Relaxed surfaces of NB (P63/mmc)

Miller indices refer to the conventional cell with roughly a = 2.5 Å, c = 7.0 Å. A slab's termination, or an adsorbate's site, needn't be the most stable one. Unless it was free, the lattice is the bulk crystal's, which may come from another functional.

A (0001) slab (4 B and 4 N atoms), relaxed in r2SCAN+rVV10:
8
Lattice="2.4896 0 0 -1.2448 2.156 0 0 0 23.7916" pbc="T T F"
N 0 0 6.617
B 0 1.437 6.618
N 0 0 10.141
B 1.245 0.719 10.141
N 0 0 13.651
B 0 1.437 13.651
N 0 0 17.175
B 1.245 0.719 17.173

A (0001) slab (6 B and 6 N atoms), relaxed in r2SCAN+rVV10 with the first 4 atoms held:
12
Lattice="2.4896 0 0 -1.2448 2.156 0 0 0 30.8659" pbc="T T F"
N 0 0 13.664
B 0 1.437 13.664
N 0 0 17.202
B 1.245 0.719 17.202
N 0 0 6.617
B 0 1.437 6.618
N 0 0 10.141
B 1.245 0.719 10.141
N 0 0 20.725
B 0 1.437 20.725
N 0 0 24.249
B 1.245 0.719 24.248
